Relaxed surfaces of Zr3Cu3C (Fd-3m)

Miller indices refer to the conventional cell with roughly a = 12.1 Å. A slab's termination, or an adsorbate's site, needn't be the most stable one. Unless it was free, the lattice is the bulk crystal's, which may come from another functional.

A (111) slab (8 C, 24 Cu and 24 Zr atoms), relaxed in r2SCAN with the first 21 atoms held:
56
Lattice="8.4507 0 0 -4.2254 7.3185 0 0 0 27.2366" pbc="T T F"
Zr 4.69 0.268 11.87
Zr 7.986 0.268 11.87
Zr 6.338 3.123 11.87
C 0 2.44 12.353
C 4.225 2.44 12.353
Cu -2.113 6.099 12.353
C 2.113 6.099 12.353
Zr 2.113 1.756 12.837
Zr 0.464 4.611 12.837
Zr 3.761 4.611 12.837
Cu -2.113 4.569 14.4
Cu -3.437 6.864 14.4
Cu -0.788 6.864 14.4
Zr -0.464 2.171 14.562
Zr 4.69 2.171 14.562
Zr 2.113 6.635 14.562
Cu 2.113 3.659 15.043
Cu 2.113 1.22 15.803
C 6.338 1.22 15.803
Cu 0 4.879 15.803
Cu 4.225 4.879 15.803
Cu -0.786 1.986 7.743
Cu 5.012 1.986 7.743
Cu 2.113 7.007 7.743
Zr 2.113 1.646 7.765
Zr 0.369 4.666 7.765
Zr 3.856 4.666 7.765
Cu -2.113 6.099 8.373
C 2.113 3.659 8.671
Cu -2.113 3.673 8.943
Cu -4.213 7.312 8.943
Cu -0.012 7.312 8.943
Cu 6.338 1.22 9.751
Zr 0.494 2.725 10.144
Zr 3.731 2.725 10.144
Zr 2.113 5.529 10.144
Cu 2.113 0.347 10.331
Cu -0.756 5.316 10.331
Cu 4.981 5.316 10.331
Cu -2.113 6.099 16.583
Zr 4.707 0.278 17.053
Zr 7.969 0.278 17.053
Zr 6.338 3.103 17.053
Cu 0.769 2.884 17.229
Cu 3.456 2.884 17.229
Cu 2.113 5.21 17.229
Zr 2.113 0.657 18.696
Zr -0.487 5.16 18.696
Zr 4.713 5.16 18.696
Cu 2.113 3.659 19.207
C -2.113 3.669 19.315
C -4.217 7.314 19.315
C -0.009 7.314 19.315
Zr -0.521 2.139 19.693
Zr 4.746 2.139 19.693
Zr 2.113 6.7 19.693

A (110) slab (12 C, 36 Cu and 36 Zr atoms), relaxed in r2SCAN:
84
Lattice="8.4507 0 0 0 11.9511 0 0 0 27.6761" pbc="T T F"
Cu 2.113 3.17 7.779
Zr 0.444 7.52 8.047
Zr 3.782 7.52 8.047
Zr 4.714 4.403 8.056
Zr 7.962 4.403 8.056
Cu 2.113 0.764 8.575
Cu 6.338 11.325 8.576
C 2.113 7.589 9.41
C 4.307 5.933 9.508
C 8.37 5.933 9.508
Zr 6.338 2.134 9.604
Zr 2.113 5.236 9.583
Cu 5.015 9.534 9.638
Cu 7.661 9.534 9.638
Zr 2.113 9.871 9.6
Cu 0.003 0.019 9.703
Cu 4.222 0.019 9.703
Cu 0.714 2.471 9.675
Cu 3.511 2.471 9.675
Zr 6.338 6.854 9.686
Cu 2.113 0.602 11
Cu 6.338 11.43 11
Zr 0.534 7.497 11.156
Zr 3.692 7.497 11.156
Zr 4.701 4.534 11.263
Zr 7.975 4.534 11.263
Cu 2.113 3.038 11.749
C 6.338 3.016 11.678
C 2.113 9.049 11.726
Cu 6.338 8.985 11.759
Zr 4.682 1.552 12.21
Zr 7.994 1.552 12.21
Zr 0.443 10.462 12.213
Zr 3.782 10.462 12.213
Cu 2.113 5.458 12.479
Cu 6.338 6.563 12.514
C 0.003 0.045 13.838
C 4.223 0.045 13.838
Zr 2.113 0.838 13.838
Cu 0.78 3.582 13.838
Cu 3.445 3.582 13.838
Zr 6.338 3.81 13.838
Cu 0.011 6.013 13.838
Cu 4.215 6.013 13.838
Zr 2.113 8.169 13.838
Cu 5.001 8.43 13.838
Cu 7.675 8.43 13.838
Zr 6.338 11.203 13.838
Cu 2.113 5.458 15.197
Cu 6.338 6.563 15.162
Zr 4.682 1.552 15.466
Zr 7.994 1.552 15.466
Zr 0.443 10.462 15.463
Zr 3.782 10.462 15.463
Cu 2.113 3.038 15.927
C 2.113 9.049 15.95
Cu 6.338 8.985 15.917
C 6.338 3.016 15.998
Zr 4.701 4.534 16.413
Zr 7.975 4.534 16.413
Zr 0.534 7.497 16.52
Zr 3.692 7.497 16.52
Cu 2.113 0.602 16.676
Cu 6.338 11.43 16.676
Cu 0.003 0.019 17.973
Cu 4.222 0.019 17.973
Cu 0.714 2.471 18.001
Cu 3.511 2.471 18.001
Zr 6.338 6.854 17.99
Cu 5.015 9.534 18.038
Cu 7.661 9.534 18.038
Zr 6.338 2.134 18.072
Zr 2.113 5.236 18.094
Zr 2.113 9.871 18.076
C 4.307 5.933 18.168
C 8.37 5.933 18.168
C 2.113 7.589 18.266
Cu 2.113 0.764 19.101
Cu 6.338 11.325 19.1
Zr 4.714 4.403 19.62
Zr 7.962 4.403 19.62
Zr 0.444 7.52 19.629
Zr 3.782 7.52 19.629
Cu 2.113 3.17 19.897

A (211) slab (20 C, 60 Cu and 60 Zr atoms), relaxed in r2SCAN with the first 52 atoms held:
140
Lattice="8.4507 0 0 0 20.7 0 0 0 27.1976" pbc="T T F"
Zr 4.69 1.242 11.427
Zr 7.986 1.242 11.427
Zr 4.69 16.767 11.427
Zr 7.986 16.767 11.427
Cu 2.113 15.203 11.469
Cu 5.013 8.303 11.614
Cu 7.663 8.303 11.614
Zr 2.113 2.967 11.843
Zr 2.113 8.142 11.843
Cu 2.113 0 12.379
C 6.338 0 12.379
Cu 6.338 6.14 12.379
C 2.113 10.35 12.379
Cu 6.338 10.35 12.379
Cu 6.338 14.56 12.379
Zr 2.113 12.558 12.915
Zr 2.113 17.733 12.915
Cu 5.013 12.397 13.144
Cu 7.663 12.397 13.144
Zr 4.69 3.933 13.331
Zr 7.986 3.933 13.331
Cu 2.113 5.497 13.289
Zr 4.69 19.458 13.331
Zr 7.986 19.458 13.331
Cu 0 6.9 13.599
Cu 4.225 6.9 13.599
C 0 17.25 13.599
C 4.225 17.25 13.599
Cu 6.338 8.303 13.909
Zr 0.464 9.867 13.867
Zr 3.761 9.867 13.867
Zr 0.464 15.042 13.867
Zr 3.761 15.042 13.867
Cu 0.788 1.403 14.054
Cu 3.437 1.403 14.054
Zr 6.338 1.242 14.282
Zr 6.338 16.767 14.282
Cu 2.113 3.45 14.819
C 6.338 3.45 14.819
Cu 2.113 7.66 14.819
C 2.113 13.8 14.819
Cu 6.338 13.8 14.819
Cu 2.113 19.94 14.819
Zr 6.338 5.658 15.355
Zr 6.338 10.833 15.355
Cu 0.788 5.497 15.583
Cu 3.437 5.497 15.583
Cu 6.338 19.297 15.728
Zr 0.464 12.558 15.77
Zr 3.761 12.558 15.77
Zr 0.464 17.733 15.77
Zr 3.761 17.733 15.77
Cu 6.338 3.538 7.869
Cu 6.338 19.845 7.866
Zr 2.113 10.457 7.952
Zr 2.113 5.617 8.165
Cu 4.994 5.521 8.447
Cu 7.682 5.521 8.447
Zr 4.241 12.652 8.461
Zr 8.435 12.652 8.461
Zr 4.606 17.69 8.542
Zr 8.07 17.69 8.542
C 0.04 10.418 8.63
C 4.185 10.418 8.63
C 6.338 12.675 8.746
Cu 2.113 19.399 8.686
Cu 4.252 20.679 8.896
Cu 8.424 20.679 8.896
Zr 0.493 2.97 9.004
Zr 3.733 2.97 9.004
Cu 6.338 1.376 9.077
Zr 0.418 8.184 9.06
Zr 3.807 8.184 9.06
Zr 6.338 10.358 9.216
Cu 0.814 15.248 9.321
Cu 3.411 15.248 9.321
Zr 6.338 14.872 9.52
C 6.338 17.161 9.771
Cu 2.113 0.829 9.941
C 2.113 6.912 9.903
Cu 6.338 7.011 9.911
Cu 2.113 17.279 9.955
Cu 2.113 13.03 10.077
Zr 6.338 3.889 10.505
Zr 6.338 19.404 10.498
Cu 0.774 19.261 10.771
Cu 3.451 19.261 10.771
Zr 0.472 5.664 10.924
Zr 3.753 5.664 10.924
Zr 0.458 10.787 10.906
Zr 3.768 10.787 10.906
Cu 6.338 12.429 10.877
C 0.026 3.455 11.126
C 4.199 3.455 11.126
Cu 0.019 13.786 11.202
Cu 4.207 13.786 11.202
Cu 4.228 0.024 16.021
Cu 8.448 0.024 16.021
C 4.254 10.337 16.082
C 8.423 10.337 16.082
Zr 4.693 2.978 16.288
Zr 7.983 2.978 16.288
Zr 4.68 8.132 16.325
Zr 7.996 8.132 16.325
Cu 2.113 1.395 16.385
Cu 4.998 15.253 16.428
Cu 7.678 15.253 16.428
Zr 2.113 9.922 16.697
Zr 2.113 15.108 16.702
Cu 6.338 0.826 17.16
Cu 6.338 13.008 17.207
Cu 6.338 17.269 17.249
Cu 2.113 6.744 17.281
C 6.338 6.855 17.289
C 2.113 17.31 17.45
Zr 2.113 19.548 17.606
Zr 2.113 3.787 17.758
Cu 5.019 19.297 17.95
Cu 7.657 19.297 17.95
Cu 2.113 12.45 18.071
Zr 4.685 5.563 18.175
Zr 7.991 5.563 18.175
Zr 4.681 10.865 18.283
Zr 7.995 10.865 18.283
Cu 0.034 13.84 18.294
Cu 4.191 13.84 18.294
Cu 6.338 15.13 18.5
C 0.046 3.367 18.551
C 4.18 3.367 18.551
Zr 0.325 1.176 18.694
Zr 3.9 1.176 18.694
Cu 0.827 8.232 18.691
Cu 3.398 8.232 18.691
Zr 0.352 16.822 18.659
Zr 3.874 16.822 18.659
Zr 6.338 3.03 19.096
Zr 6.338 8.164 19.142
Cu 2.113 14.67 19.334
C 6.338 10.223 19.384
Cu 6.338 0.049 19.48

A (100) slab (8 C, 24 Cu and 24 Zr atoms), relaxed in r2SCAN with the first 21 atoms held:
56
Lattice="8.4507 0 0 0 8.4507 0 0 0 26.2942" pbc="T T F"
C 0 0 11.325
C 4.225 0 11.325
Cu 0 4.225 11.325
Cu 4.225 4.225 11.325
Cu 6.338 2.901 11.882
Cu 6.338 5.55 11.882
Zr 6.338 0 12.162
Zr 0.464 1.648 12.819
Zr 3.761 1.648 12.819
Zr 0.464 6.803 12.819
Zr 3.761 6.803 12.819
Zr 2.113 4.225 13.476
Cu 5.013 4.225 13.755
Cu 7.663 4.225 13.755
C 2.113 2.113 14.313
Cu 6.338 2.113 14.313
C 2.113 6.338 14.313
Cu 6.338 6.338 14.313
Cu 5.013 0 14.87
Cu 7.663 0 14.87
Zr 2.113 0 15.15
Zr 6.338 0 7.654
Cu 0.868 0 8.037
Cu 3.357 0 8.037
C 6.338 2.028 8.442
C 6.338 6.422 8.442
Cu 2.113 2.105 8.54
Cu 2.113 6.346 8.54
Cu 0.869 4.225 9.082
Cu 3.356 4.225 9.082
Zr 6.338 4.225 9.107
Zr 4.664 1.688 9.794
Zr 8.012 1.688 9.794
Zr 4.664 6.763 9.794
Zr 8.012 6.763 9.794
Zr 2.113 0 10.587
Cu 2.113 2.896 10.875
Cu 2.113 5.555 10.875
Zr 0.476 2.602 15.806
Zr 3.749 2.602 15.806
Zr 0.476 5.849 15.806
Zr 3.749 5.849 15.806
Zr 6.338 4.225 16.416
Cu 6.338 1.32 16.795
Cu 6.338 7.131 16.795
Cu 0.008 0 17.254
Cu 4.218 0 17.254
C 4.307 4.225 17.369
C 8.369 4.225 17.369
Cu 2.113 1.32 17.805
Cu 2.113 7.13 17.805
Zr 2.113 4.225 18.059
Zr 4.688 2.546 18.665
Zr 7.988 2.546 18.665
Zr 4.688 5.905 18.665
Zr 7.988 5.905 18.665
